Relaxed crystal structures

LuAuAl (P-6m2), relaxed in r2SCAN:
{"group": "P-6m2", "cell": {"a": 4.464, "c": 6.951}, "sites": [["Lu", "1a", 0, 0, 0], ["Lu", "1b", 0, 0, 0.5], ["Au", "2h", "1/3", "2/3", 0.2403], ["Al", "2i", "2/3", "1/3", 0.2788]]}

LuThPt (Cmcm), relaxed in r2SCAN:
{"group": "Cmcm", "cell": {"a": 3.628, "b": 18.182, "c": 4.597}, "sites": [["Lu", "4c", 0, 0.0753, 0.25], ["Th", "4c", 0, 0.298, 0.25], ["Pt", "4c", 0, 0.4513, 0.25]]}

LuThPt (Fmmm), relaxed in r2SCAN:
{"group": "Fmmm", "cell": {"a": 9.909, "b": 9.871, "c": 6.258}, "sites": [["Lu", "8g", 0.1753, 0, 0], ["Th", "8h", 0, 0.326, 0], ["Pt", "8f", 0.25, 0.25, 0.25]]}

LuCuAu (Imm2), relaxed in r2SCAN:
{"group": "Imm2", "cell": {"a": 4.391, "b": 6.749, "c": 7.551}, "sites": [["Lu", "2a", 0, 0, 0.538], ["Lu", "2b", 0, 0.5, 0.4554], ["Au", "4d", 0, 0.22, 0.158], ["Cu", "4d", 0, 0.3066, 0.8287]]}

LuAgSn (F-43m), relaxed in r2SCAN:
{"group": "F-43m", "cell": {"a": 6.616}, "sites": [["Lu", "4a", 0, 0, 0], ["Sn", "4b", 0.5, 0.5, 0.5], ["Ag", "4c", 0.25, 0.25, 0.25]]}

LuPtIn (F-43m), relaxed in r2SCAN:
{"group": "F-43m", "cell": {"a": 6.555}, "sites": [["Lu", "4a", 0, 0, 0], ["In", "4b", 0.5, 0.5, 0.5], ["Pt", "4c", 0.25, 0.25, 0.25]]}
